Relaxed structures from a DFT study of an adlayer of IrCp on Ir(211)

They can include metastable forms and reference structures, such as a clean host or a free molecule. Learned potentials proposed many of the starting structures, and made any amorphous part.

A slab (C5H5Ir73), relaxed in rev-vdW-DF2 with the first 36 atoms held:
83
Lattice="10.5678 0 0 -2.1136 10.3543 0 0 0 27.5" pbc="T T F"
Ir 9.511 0.863 6
Ir 7.397 2.589 6
Ir 5.284 4.314 6
Ir 3.17 6.04 6
Ir 1.057 7.766 6
Ir -1.057 9.492 6
Ir 3.523 0 6.788
Ir 1.409 1.726 6.788
Ir -0.705 3.451 6.788
Ir 7.75 5.177 6.788
Ir 5.636 6.903 6.788
Ir 3.523 8.629 6.788
Ir 5.988 0.863 7.575
Ir 3.875 2.589 7.575
Ir 1.761 4.314 7.575
Ir -0.352 6.04 7.575
Ir 8.102 7.766 7.575
Ir 5.988 9.492 7.575
Ir 0 0 8.363
Ir 8.454 1.726 8.363
Ir 6.341 3.451 8.363
Ir 4.227 5.177 8.363
Ir 2.114 6.903 8.363
Ir 0 8.629 8.363
Ir 2.466 0.863 9.151
Ir 0.352 2.589 9.151
Ir 8.806 4.314 9.151
Ir 6.693 6.04 9.151
Ir 4.579 7.766 9.151
Ir 2.466 9.492 9.151
Ir 7.045 0 9.938
Ir 4.932 1.726 9.938
Ir 2.818 3.451 9.938
Ir 0.705 5.177 9.938
Ir -1.409 6.903 9.938
Ir 7.045 8.629 9.938
Ir 9.491 0.851 10.704
Ir 7.379 2.573 10.717
Ir 5.272 4.299 10.716
Ir 3.159 6.019 10.717
Ir 1.05 7.743 10.704
Ir -1.073 9.471 10.723
Ir 1.381 1.69 11.468
Ir 9.84 3.433 11.456
Ir 7.73 5.149 11.459
Ir 5.613 6.878 11.459
Ir 3.51 8.602 11.456
Ir 1.38 10.32 11.469
Ir 8.098 7.761 12.233
Ir 5.993 0.871 12.254
Ir 3.868 2.579 12.263
Ir 1.768 4.321 12.254
Ir -0.353 6.056 12.259
Ir 6.005 9.494 12.26
Ir 8.457 1.716 13.131
Ir 6.344 3.453 13.148
Ir 4.229 5.181 13.148
Ir 2.104 6.904 13.13
Ir 10.558 0.024 13.169
Ir 0.026 8.624 13.168
Ir 2.456 0.852 13.817
Ir 0.329 2.611 13.788
Ir 8.796 4.301 13.781
Ir 6.688 6.034 13.779
Ir 4.568 7.752 13.781
Ir 2.492 9.473 13.788
Ir 4.888 1.655 14.503
Ir 2.758 3.396 14.502
Ir 0.646 5.11 14.502
Ir 9.109 6.848 14.512
Ir 7.002 8.568 14.513
Ir 4.877 10.284 14.502
Ir -1.129 9.4 15.402
H 2.528 1.214 16.787
C 1.92 0.336 16.988
H 1.326 9.022 17.017
H -0.169 1.181 17.096
C 0.292 9.343 17.129
C 0.494 0.323 17.168
C -0.828 8.502 17.422
C 8.558 9.325 17.443
H -0.792 7.429 17.59
H 7.545 8.981 17.632

A slab (C5H5Ir73), relaxed in rev-vdW-DF2 with the first 36 atoms held:
83
Lattice="10.5678 0 0 -2.1136 10.3543 0 0 0 27.5" pbc="T T F"
Ir 9.511 0.863 6
Ir 7.397 2.589 6
Ir 5.284 4.314 6
Ir 3.17 6.04 6
Ir 1.057 7.766 6
Ir -1.057 9.492 6
Ir 3.523 0 6.788
Ir 1.409 1.726 6.788
Ir -0.705 3.451 6.788
Ir 7.75 5.177 6.788
Ir 5.636 6.903 6.788
Ir 3.523 8.629 6.788
Ir 5.988 0.863 7.575
Ir 3.875 2.589 7.575
Ir 1.761 4.314 7.575
Ir -0.352 6.04 7.575
Ir 8.102 7.766 7.575
Ir 5.988 9.492 7.575
Ir 0 0 8.363
Ir 8.454 1.726 8.363
Ir 6.341 3.451 8.363
Ir 4.227 5.177 8.363
Ir 2.114 6.903 8.363
Ir 0 8.629 8.363
Ir 2.466 0.863 9.151
Ir 0.352 2.589 9.151
Ir 8.806 4.314 9.151
Ir 6.693 6.04 9.151
Ir 4.579 7.766 9.151
Ir 2.466 9.492 9.151
Ir 7.045 0 9.938
Ir 4.932 1.726 9.938
Ir 2.818 3.451 9.938
Ir 0.705 5.177 9.938
Ir -1.409 6.903 9.938
Ir 7.045 8.629 9.938
Ir 9.491 0.851 10.704
Ir 7.379 2.573 10.717
Ir 5.272 4.299 10.716
Ir 3.159 6.019 10.717
Ir 1.05 7.743 10.704
Ir -1.073 9.471 10.723
Ir 1.381 1.69 11.468
Ir 9.84 3.433 11.456
Ir 7.73 5.149 11.459
Ir 5.613 6.878 11.459
Ir 3.51 8.602 11.456
Ir 1.38 10.32 11.469
Ir 8.098 7.761 12.233
Ir 5.993 0.871 12.254
Ir 3.867 2.579 12.263
Ir 1.768 4.321 12.254
Ir -0.353 6.056 12.259
Ir 6.005 9.494 12.26
Ir 8.457 1.716 13.131
Ir 6.344 3.453 13.148
Ir 4.229 5.181 13.148
Ir 2.104 6.904 13.13
Ir 10.558 0.024 13.169
Ir 0.026 8.624 13.168
Ir 2.456 0.852 13.817
Ir 0.329 2.611 13.788
Ir 8.796 4.301 13.781
Ir 6.688 6.034 13.779
Ir 4.568 7.752 13.781
Ir 2.492 9.473 13.788
Ir 4.888 1.655 14.503
Ir 2.758 3.396 14.502
Ir 0.646 5.11 14.502
Ir 9.109 6.848 14.513
Ir 7.002 8.568 14.513
Ir 4.877 10.284 14.502
Ir -1.13 9.401 15.402
H 2.529 1.213 16.786
C 1.919 0.336 16.988
H 1.323 9.02 17.02
H -0.168 1.185 17.093
C 0.29 9.343 17.13
C 0.494 0.326 17.166
C -0.832 8.504 17.423
C 8.555 9.329 17.442
H -0.799 7.431 17.591
H 7.541 8.987 17.63

A slab (C5H5Ir73), relaxed in rev-vdW-DF2 with the first 36 atoms held:
83
Lattice="10.5678 0 0 -2.1136 10.3543 0 0 0 27.5" pbc="T T F"
Ir 9.511 0.863 6
Ir 7.397 2.589 6
Ir 5.284 4.314 6
Ir 3.17 6.04 6
Ir 1.057 7.766 6
Ir -1.057 9.492 6
Ir 3.523 0 6.788
Ir 1.409 1.726 6.788
Ir -0.705 3.451 6.788
Ir 7.75 5.177 6.788
Ir 5.636 6.903 6.788
Ir 3.523 8.629 6.788
Ir 5.988 0.863 7.575
Ir 3.875 2.589 7.575
Ir 1.761 4.314 7.575
Ir -0.352 6.04 7.575
Ir 8.102 7.766 7.575
Ir 5.988 9.492 7.575
Ir 0 0 8.363
Ir 8.454 1.726 8.363
Ir 6.341 3.451 8.363
Ir 4.227 5.177 8.363
Ir 2.114 6.903 8.363
Ir 0 8.629 8.363
Ir 2.466 0.863 9.151
Ir 0.352 2.589 9.151
Ir 8.806 4.314 9.151
Ir 6.693 6.04 9.151
Ir 4.579 7.766 9.151
Ir 2.466 9.492 9.151
Ir 7.045 0 9.938
Ir 4.932 1.726 9.938
Ir 2.818 3.451 9.938
Ir 0.705 5.177 9.938
Ir -1.409 6.903 9.938
Ir 7.045 8.629 9.938
Ir 9.495 0.843 10.723
Ir 7.377 2.577 10.704
Ir 5.266 4.299 10.717
Ir 3.158 6.025 10.716
Ir 1.045 7.745 10.717
Ir -1.064 9.469 10.704
Ir 1.379 1.692 11.469
Ir 9.836 3.416 11.468
Ir 7.726 5.159 11.456
Ir 5.616 6.875 11.459
Ir 3.5 8.603 11.459
Ir 1.396 10.328 11.456
Ir 5.985 9.486 12.233
Ir 6.005 0.865 12.259
Ir 3.88 2.596 12.254
Ir 1.754 4.305 12.263
Ir -0.345 6.046 12.254
Ir 8.101 7.782 12.259
Ir 6.344 3.442 13.131
Ir 4.231 5.179 13.148
Ir 2.115 6.907 13.148
Ir -0.01 8.63 13.13
Ir 8.445 1.75 13.169
Ir -2.088 10.35 13.168
Ir 2.492 0.844 13.788
Ir 0.342 2.577 13.817
Ir 8.783 4.337 13.788
Ir 6.682 6.026 13.781
Ir 4.575 7.76 13.779
Ir 2.455 9.478 13.781
Ir 4.878 1.655 14.502
Ir 2.775 3.381 14.503
Ir 0.645 5.121 14.502
Ir 9.101 6.836 14.502
Ir 6.995 8.574 14.513
Ir 4.888 10.294 14.513
Ir 9.438 0.772 15.402
H 0.445 2.917 16.786
H 1.312 0.357 17.027
C -0.179 2.051 16.988
C 0.284 0.696 17.133
H 8.315 2.932 17.086
C 8.963 2.063 17.163
C 8.548 0.719 17.44
C 7.602 10.23 17.425
H 7.528 0.393 17.627
H 7.618 9.157 17.596

A slab (C10H10Ir74), relaxed in rev-vdW-DF2 with the first 36 atoms held:
94
Lattice="10.5678 0 0 -2.1136 10.3543 0 0 0 27.5" pbc="T T F"
Ir 9.511 0.863 6
Ir 7.397 2.589 6
Ir 5.284 4.314 6
Ir 3.17 6.04 6
Ir 1.057 7.766 6
Ir -1.057 9.492 6
Ir 3.523 0 6.788
Ir 1.409 1.726 6.788
Ir -0.705 3.451 6.788
Ir 7.75 5.177 6.788
Ir 5.636 6.903 6.788
Ir 3.523 8.629 6.788
Ir 5.988 0.863 7.575
Ir 3.875 2.589 7.575
Ir 1.761 4.314 7.575
Ir -0.352 6.04 7.575
Ir 8.102 7.766 7.575
Ir 5.988 9.492 7.575
Ir 0 0 8.363
Ir 8.454 1.726 8.363
Ir 6.341 3.451 8.363
Ir 4.227 5.177 8.363
Ir 2.114 6.903 8.363
Ir 0 8.629 8.363
Ir 2.466 0.863 9.151
Ir 0.352 2.589 9.151
Ir 8.806 4.314 9.151
Ir 6.693 6.04 9.151
Ir 4.579 7.766 9.151
Ir 2.466 9.492 9.151
Ir 7.045 0 9.938
Ir 4.932 1.726 9.938
Ir 2.818 3.451 9.938
Ir 0.705 5.177 9.938
Ir -1.409 6.903 9.938
Ir 7.045 8.629 9.938
Ir 9.493 0.848 10.703
Ir 7.387 2.568 10.703
Ir 5.27 4.297 10.719
Ir 3.152 6.025 10.702
Ir 1.046 7.745 10.703
Ir -1.071 9.474 10.719
Ir 1.379 1.694 11.47
Ir 9.848 3.433 11.457
Ir 7.725 5.141 11.47
Ir 5.606 6.871 11.47
Ir 3.507 8.61 11.457
Ir 1.384 10.319 11.47
Ir 3.858 2.568 12.243
Ir 8.085 7.745 12.243
Ir 5.988 0.881 12.261
Ir 1.779 4.318 12.261
Ir -0.353 6.059 12.261
Ir 6.007 9.495 12.261
Ir 8.449 1.719 13.114
Ir 2.109 6.897 13.114
Ir -0.005 0.032 13.169
Ir 6.373 3.453 13.169
Ir 4.222 5.209 13.168
Ir 0.033 8.63 13.169
Ir 2.463 0.859 13.809
Ir 0.332 2.61 13.791
Ir 8.832 4.299 13.792
Ir 6.69 6.036 13.809
Ir 4.56 7.787 13.791
Ir 2.491 9.476 13.791
Ir 4.899 1.678 14.516
Ir 2.777 3.409 14.517
Ir 0.654 5.115 14.507
Ir 9.126 6.855 14.516
Ir 7.004 8.587 14.517
Ir 4.881 10.292 14.507
Ir 5.211 4.226 15.404
Ir -1.13 9.403 15.404
H 2.793 1.05 16.713
H 7.015 6.231 16.713
C 2.073 0.272 16.953
H 0.116 1.393 16.986
C 6.297 5.451 16.953
H 4.338 6.569 16.985
C 0.655 0.457 17.114
H 7.578 3.598 17.058
C 6.597 4.06 17.149
C 4.879 5.634 17.114
H 1.237 8.77 17.057
C 0.257 9.234 17.148
C 4.308 4.362 17.441
C 8.536 9.54 17.441
C 5.369 3.388 17.46
C -0.972 8.565 17.46
H 3.254 4.168 17.624
H 7.482 9.348 17.625
H 5.262 2.327 17.667
H -1.081 7.503 17.666

A slab (C10H10Ir74), relaxed in rev-vdW-DF2 with the first 36 atoms held:
94
Lattice="10.5678 0 0 -2.1136 10.3543 0 0 0 27.5" pbc="T T F"
Ir 9.511 0.863 6
Ir 7.397 2.589 6
Ir 5.284 4.314 6
Ir 3.17 6.04 6
Ir 1.057 7.766 6
Ir -1.057 9.492 6
Ir 3.523 0 6.788
Ir 1.409 1.726 6.788
Ir -0.705 3.451 6.788
Ir 7.75 5.177 6.788
Ir 5.636 6.903 6.788
Ir 3.523 8.629 6.788
Ir 5.988 0.863 7.575
Ir 3.875 2.589 7.575
Ir 1.761 4.314 7.575
Ir -0.352 6.04 7.575
Ir 8.102 7.766 7.575
Ir 5.988 9.492 7.575
Ir 0 0 8.363
Ir 8.454 1.726 8.363
Ir 6.341 3.451 8.363
Ir 4.227 5.177 8.363
Ir 2.114 6.903 8.363
Ir 0 8.629 8.363
Ir 2.466 0.863 9.151
Ir 0.352 2.589 9.151
Ir 8.806 4.314 9.151
Ir 6.693 6.04 9.151
Ir 4.579 7.766 9.151
Ir 2.466 9.492 9.151
Ir 7.045 0 9.938
Ir 4.932 1.726 9.938
Ir 2.818 3.451 9.938
Ir 0.705 5.177 9.938
Ir -1.409 6.903 9.938
Ir 7.045 8.629 9.938
Ir 9.493 0.848 10.703
Ir 7.387 2.568 10.703
Ir 5.27 4.297 10.719
Ir 3.152 6.025 10.703
Ir 1.046 7.745 10.703
Ir -1.071 9.474 10.719
Ir 1.379 1.694 11.47
Ir 9.848 3.433 11.457
Ir 7.725 5.141 11.47
Ir 5.606 6.871 11.47
Ir 3.507 8.61 11.457
Ir 1.384 10.319 11.47
Ir 3.858 2.568 12.243
Ir 8.085 7.745 12.243
Ir 5.988 0.881 12.261
Ir 1.779 4.318 12.261
Ir -0.352 6.059 12.261
Ir 6.007 9.495 12.261
Ir 8.449 1.72 13.114
Ir 2.108 6.897 13.114
Ir -0.005 0.032 13.168
Ir 6.373 3.453 13.169
Ir 4.222 5.209 13.169
Ir 0.033 8.63 13.169
Ir 2.463 0.859 13.809
Ir 0.332 2.61 13.791
Ir 8.832 4.299 13.791
Ir 6.69 6.036 13.809
Ir 4.559 7.787 13.791
Ir 2.491 9.476 13.792
Ir 4.899 1.677 14.517
Ir 2.777 3.41 14.516
Ir 0.654 5.115 14.507
Ir 9.126 6.855 14.517
Ir 7.004 8.587 14.516
Ir 4.881 10.292 14.507
Ir 5.212 4.226 15.404
Ir -1.13 9.404 15.404
H 2.713 1.119 16.714
H 6.973 6.27 16.713
C 2.029 0.309 16.953
H 0.026 1.343 17.004
H 7.607 3.651 17.038
C 6.276 5.47 16.952
H 4.288 6.535 17.004
H 1.273 8.865 17.038
C 0.606 0.431 17.123
C 6.615 4.086 17.139
C 4.855 5.614 17.122
C 0.275 9.284 17.139
C 4.32 4.324 17.446
C 8.546 9.488 17.445
C 5.407 3.38 17.455
C -0.921 8.56 17.455
H 3.273 4.101 17.636
H 7.502 9.249 17.635
H 5.331 2.314 17.656
H -0.982 7.494 17.655

A slab (C10H10Ir74), relaxed in rev-vdW-DF2 with the first 36 atoms held:
94
Lattice="10.5678 0 0 -2.1136 10.3543 0 0 0 27.5" pbc="T T F"
Ir 9.511 0.863 6
Ir 7.397 2.589 6
Ir 5.284 4.314 6
Ir 3.17 6.04 6
Ir 1.057 7.766 6
Ir -1.057 9.492 6
Ir 3.523 0 6.788
Ir 1.409 1.726 6.788
Ir -0.705 3.451 6.788
Ir 7.75 5.177 6.788
Ir 5.636 6.903 6.788
Ir 3.523 8.629 6.788
Ir 5.988 0.863 7.575
Ir 3.875 2.589 7.575
Ir 1.761 4.314 7.575
Ir -0.352 6.04 7.575
Ir 8.102 7.766 7.575
Ir 5.988 9.492 7.575
Ir 0 0 8.363
Ir 8.454 1.726 8.363
Ir 6.341 3.451 8.363
Ir 4.227 5.177 8.363
Ir 2.114 6.903 8.363
Ir 0 8.629 8.363
Ir 2.466 0.863 9.151
Ir 0.352 2.589 9.151
Ir 8.806 4.314 9.151
Ir 6.693 6.04 9.151
Ir 4.579 7.766 9.151
Ir 2.466 9.492 9.151
Ir 7.045 0 9.938
Ir 4.932 1.726 9.938
Ir 2.818 3.451 9.938
Ir 0.705 5.177 9.938
Ir -1.409 6.903 9.938
Ir 7.045 8.629 9.938
Ir 9.493 0.848 10.703
Ir 7.387 2.568 10.703
Ir 5.27 4.297 10.719
Ir 3.152 6.025 10.703
Ir 1.046 7.745 10.703
Ir -1.071 9.474 10.719
Ir 1.379 1.694 11.47
Ir 9.848 3.433 11.457
Ir 7.724 5.142 11.47
Ir 5.606 6.871 11.47
Ir 3.507 8.61 11.457
Ir 1.384 10.319 11.47
Ir 3.858 2.568 12.243
Ir 8.085 7.745 12.243
Ir 5.988 0.881 12.261
Ir 1.779 4.318 12.261
Ir -0.353 6.059 12.261
Ir 6.007 9.495 12.26
Ir 8.449 1.72 13.114
Ir 2.108 6.897 13.114
Ir -0.005 0.032 13.169
Ir 6.373 3.453 13.169
Ir 4.221 5.209 13.169
Ir 0.032 8.63 13.169
Ir 2.463 0.859 13.809
Ir 0.332 2.61 13.791
Ir 8.832 4.299 13.792
Ir 6.689 6.036 13.809
Ir 4.559 7.787 13.791
Ir 2.491 9.476 13.791
Ir 4.899 1.678 14.516
Ir 2.777 3.409 14.516
Ir 0.653 5.115 14.507
Ir 9.126 6.854 14.517
Ir 7.004 8.588 14.516
Ir 4.881 10.292 14.507
Ir 5.211 4.226 15.404
Ir -1.129 9.403 15.404
H 2.71 1.123 16.713
H 6.854 6.366 16.713
C 2.03 0.309 16.952
H 0.021 1.334 17.015
H 7.657 3.791 17.008
C 6.212 5.522 16.952
H 4.162 6.456 17.034
H 1.283 8.871 17.026
C 0.607 0.424 17.128
C 6.641 4.16 17.124
C 4.788 5.573 17.137
C 0.283 9.285 17.133
C 5.486 3.375 17.447
C 8.554 9.477 17.449
C 4.341 4.248 17.453
C -0.908 8.554 17.452
H 5.479 2.305 17.639
H -0.963 7.487 17.649
H 7.513 9.233 17.643
H 3.313 3.958 17.653

A slab (C10H10Ir74), relaxed in rev-vdW-DF2 with the first 36 atoms held:
94
Lattice="10.5678 0 0 -2.1136 10.3543 0 0 0 27.5" pbc="T T F"
Ir 9.511 0.863 6
Ir 7.397 2.589 6
Ir 5.284 4.314 6
Ir 3.17 6.04 6
Ir 1.057 7.766 6
Ir -1.057 9.492 6
Ir 3.523 0 6.788
Ir 1.409 1.726 6.788
Ir -0.705 3.451 6.788
Ir 7.75 5.177 6.788
Ir 5.636 6.903 6.788
Ir 3.523 8.629 6.788
Ir 5.988 0.863 7.575
Ir 3.875 2.589 7.575
Ir 1.761 4.314 7.575
Ir -0.352 6.04 7.575
Ir 8.102 7.766 7.575
Ir 5.988 9.492 7.575
Ir 0 0 8.363
Ir 8.454 1.726 8.363
Ir 6.341 3.451 8.363
Ir 4.227 5.177 8.363
Ir 2.114 6.903 8.363
Ir 0 8.629 8.363
Ir 2.466 0.863 9.151
Ir 0.352 2.589 9.151
Ir 8.806 4.314 9.151
Ir 6.693 6.04 9.151
Ir 4.579 7.766 9.151
Ir 2.466 9.492 9.151
Ir 7.045 0 9.938
Ir 4.932 1.726 9.938
Ir 2.818 3.451 9.938
Ir 0.705 5.177 9.938
Ir -1.409 6.903 9.938
Ir 7.045 8.629 9.938
Ir 9.493 0.848 10.703
Ir 7.387 2.568 10.703
Ir 5.27 4.297 10.719
Ir 3.152 6.025 10.703
Ir 1.046 7.745 10.703
Ir -1.071 9.474 10.719
Ir 1.379 1.694 11.47
Ir 9.848 3.433 11.457
Ir 7.725 5.141 11.47
Ir 5.606 6.871 11.47
Ir 3.507 8.61 11.457
Ir 1.384 10.319 11.47
Ir 3.858 2.568 12.243
Ir 8.085 7.745 12.243
Ir 5.988 0.881 12.261
Ir 1.779 4.318 12.261
Ir -0.353 6.059 12.261
Ir 6.007 9.495 12.261
Ir 8.449 1.72 13.114
Ir 2.108 6.897 13.114
Ir -0.005 0.032 13.169
Ir 6.373 3.453 13.169
Ir 4.222 5.209 13.169
Ir 0.033 8.63 13.169
Ir 2.463 0.859 13.809
Ir 0.332 2.61 13.791
Ir 8.832 4.299 13.792
Ir 6.69 6.036 13.809
Ir 4.559 7.787 13.791
Ir 2.491 9.476 13.791
Ir 4.899 1.678 14.516
Ir 2.777 3.41 14.516
Ir 0.654 5.115 14.507
Ir 9.126 6.855 14.516
Ir 7.004 8.587 14.516
Ir 4.881 10.292 14.507
Ir 5.211 4.226 15.404
Ir -1.13 9.403 15.404
H 2.749 1.089 16.713
H 6.956 6.284 16.713
C 2.05 0.292 16.952
H 0.066 1.363 17
H 7.612 3.67 17.036
C 6.266 5.478 16.952
H 4.27 6.527 17.006
H 1.261 8.823 17.042
C 0.629 0.44 17.12
C 6.616 4.096 17.138
C 4.844 5.61 17.123
C 0.27 9.261 17.141
C 4.321 4.317 17.446
C 8.544 9.508 17.445
C 5.415 3.381 17.454
C -0.94 8.559 17.456
H 3.276 4.085 17.637
H 7.496 9.288 17.633
H 5.347 2.315 17.655
H -1.021 7.495 17.658

A slab (C15H15Ir75), relaxed in rev-vdW-DF2 with the first 36 atoms held:
105
Lattice="10.5678 0 0 -2.1136 10.3543 0 0 0 27.5" pbc="T T F"
Ir 9.511 0.863 6
Ir 7.397 2.589 6
Ir 5.284 4.314 6
Ir 3.17 6.04 6
Ir 1.057 7.766 6
Ir -1.057 9.492 6
Ir 3.523 0 6.788
Ir 1.409 1.726 6.788
Ir -0.705 3.451 6.788
Ir 7.75 5.177 6.788
Ir 5.636 6.903 6.788
Ir 3.523 8.629 6.788
Ir 5.988 0.863 7.575
Ir 3.875 2.589 7.575
Ir 1.761 4.314 7.575
Ir -0.352 6.04 7.575
Ir 8.102 7.766 7.575
Ir 5.988 9.492 7.575
Ir 0 0 8.363
Ir 8.454 1.726 8.363
Ir 6.341 3.451 8.363
Ir 4.227 5.177 8.363
Ir 2.114 6.903 8.363
Ir 0 8.629 8.363
Ir 2.466 0.863 9.151
Ir 0.352 2.589 9.151
Ir 8.806 4.314 9.151
Ir 6.693 6.04 9.151
Ir 4.579 7.766 9.151
Ir 2.466 9.492 9.151
Ir 7.045 0 9.938
Ir 4.932 1.726 9.938
Ir 2.818 3.451 9.938
Ir 0.705 5.177 9.938
Ir -1.409 6.903 9.938
Ir 7.045 8.629 9.938
Ir 9.496 0.841 10.72
Ir 7.389 2.576 10.69
Ir 5.269 4.292 10.72
Ir 3.161 6.028 10.69
Ir 1.042 7.744 10.72
Ir -1.066 9.479 10.69
Ir 1.378 1.702 11.471
Ir 9.843 3.418 11.471
Ir 7.718 5.153 11.471
Ir 5.616 6.87 11.471
Ir 3.491 8.605 11.471
Ir 1.389 10.321 11.471
Ir 3.871 2.588 12.228
Ir -0.356 6.039 12.228
Ir 5.985 9.491 12.228
Ir 5.983 0.869 12.276
Ir 1.756 4.32 12.276
Ir 8.097 7.771 12.275
Ir 8.449 1.743 13.135
Ir 4.221 5.194 13.134
Ir -0.006 8.646 13.134
Ir 6.372 3.45 13.165
Ir 2.145 6.902 13.165
Ir -2.082 10.353 13.165
Ir 2.484 0.888 13.795
Ir 0.347 2.582 13.822
Ir 8.825 4.339 13.795
Ir 6.687 6.033 13.821
Ir 4.597 7.79 13.794
Ir 2.46 9.485 13.822
Ir 4.892 1.71 14.518
Ir 2.777 3.393 14.51
Ir 0.665 5.161 14.518
Ir 9.117 6.845 14.509
Ir 7.006 8.613 14.518
Ir 4.89 10.296 14.509
Ir 9.413 0.815 15.419
Ir 5.187 4.268 15.419
Ir 0.958 7.718 15.419
H 7.648 2.706 16.646
H -0.3 3.419 16.632
H 3.429 6.169 16.641
H 6.051 6.872 16.629
H 1.795 10.329 16.63
H -0.818 9.595 16.652
C 9.866 2.449 16.919
C 5.646 5.904 16.917
C 1.402 9.355 16.919
C 8.482 2.091 16.963
C 4.26 5.55 16.96
C 0.021 8.986 16.967
C 0.072 1.294 17.283
H 1.157 1.259 17.323
C 6.414 4.746 17.282
H 7.5 4.709 17.323
C 2.186 8.206 17.279
H 3.272 8.181 17.316
C 8.397 0.719 17.384
C 4.17 4.179 17.383
C -0.051 7.613 17.387
H 7.481 0.152 17.527
H 3.251 3.616 17.524
H -0.962 7.038 17.531
C 9.734 0.229 17.584
C 5.505 3.684 17.583
C 1.29 7.134 17.582
H 5.764 2.681 17.909
H 1.562 6.133 17.906
H 7.883 9.58 17.908

A slab (C15H15Ir75), relaxed in rev-vdW-DF2 with the first 36 atoms held:
105
Lattice="10.5678 0 0 -2.1136 10.3543 0 0 0 27.5" pbc="T T F"
Ir 9.511 0.863 6
Ir 7.397 2.589 6
Ir 5.284 4.314 6
Ir 3.17 6.04 6
Ir 1.057 7.766 6
Ir -1.057 9.492 6
Ir 3.523 0 6.788
Ir 1.409 1.726 6.788
Ir -0.705 3.451 6.788
Ir 7.75 5.177 6.788
Ir 5.636 6.903 6.788
Ir 3.523 8.629 6.788
Ir 5.988 0.863 7.575
Ir 3.875 2.589 7.575
Ir 1.761 4.314 7.575
Ir -0.352 6.04 7.575
Ir 8.102 7.766 7.575
Ir 5.988 9.492 7.575
Ir 0 0 8.363
Ir 8.454 1.726 8.363
Ir 6.341 3.451 8.363
Ir 4.227 5.177 8.363
Ir 2.114 6.903 8.363
Ir 0 8.629 8.363
Ir 2.466 0.863 9.151
Ir 0.352 2.589 9.151
Ir 8.806 4.314 9.151
Ir 6.693 6.04 9.151
Ir 4.579 7.766 9.151
Ir 2.466 9.492 9.151
Ir 7.045 0 9.938
Ir 4.932 1.726 9.938
Ir 2.818 3.451 9.938
Ir 0.705 5.177 9.938
Ir -1.409 6.903 9.938
Ir 7.045 8.629 9.938
Ir 9.497 0.841 10.72
Ir 7.389 2.576 10.691
Ir 5.27 4.292 10.72
Ir 3.162 6.027 10.691
Ir 1.042 7.743 10.72
Ir -1.065 9.479 10.69
Ir 1.379 1.701 11.47
Ir 9.845 3.417 11.472
Ir 7.721 5.152 11.47
Ir 5.618 6.868 11.472
Ir 3.494 8.603 11.469
Ir 1.391 10.32 11.471
Ir 3.872 2.588 12.227
Ir -0.355 6.039 12.229
Ir 5.986 9.49 12.228
Ir 5.984 0.869 12.275
Ir 1.756 4.321 12.276
Ir 8.098 7.771 12.277
Ir 8.451 1.744 13.135
Ir 4.224 5.196 13.137
Ir -0.003 8.647 13.134
Ir 6.373 3.448 13.165
Ir 2.145 6.899 13.164
Ir -2.082 10.35 13.165
Ir 2.487 0.888 13.793
Ir 0.35 2.578 13.823
Ir 8.829 4.34 13.796
Ir 6.692 6.03 13.823
Ir 4.6 7.79 13.794
Ir 2.466 9.483 13.816
Ir 4.892 1.706 14.518
Ir 2.781 3.393 14.508
Ir 0.665 5.159 14.522
Ir 9.125 6.848 14.512
Ir 7.005 8.608 14.52
Ir 4.896 10.297 14.508
Ir 9.419 0.814 15.417
Ir 5.187 4.264 15.42
Ir 0.968 7.722 15.417
H 2.398 0.002 16.476
H 8.705 3.423 16.521
H 4.738 6.945 16.526
H 2.856 9.638 16.788
C 9.04 2.452 16.881
H 0.708 2.695 16.858
C 4.953 5.939 16.885
H 7.203 5.931 16.91
C 0.622 9.392 16.855
C -0.155 2.057 17.038
C 1.997 9.003 16.994
H 2.919 4.991 17.103
C 6.27 5.393 17.072
H 7.129 1.29 17.171
C 8.216 1.326 17.211
C 4.001 4.911 17.182
H -1.284 8.244 17.209
C -0.197 8.275 17.223
C 2.033 7.646 17.436
C 9.086 0.23 17.544
C -0.129 0.692 17.46
C 4.736 3.725 17.532
C 6.134 4.035 17.489
C 0.681 7.185 17.559
H 0.751 0.118 17.717
H 2.923 7.083 17.681
H 4.301 2.766 17.802
H 6.939 3.367 17.764
H 6.653 9.586 17.831
H 0.368 6.193 17.873
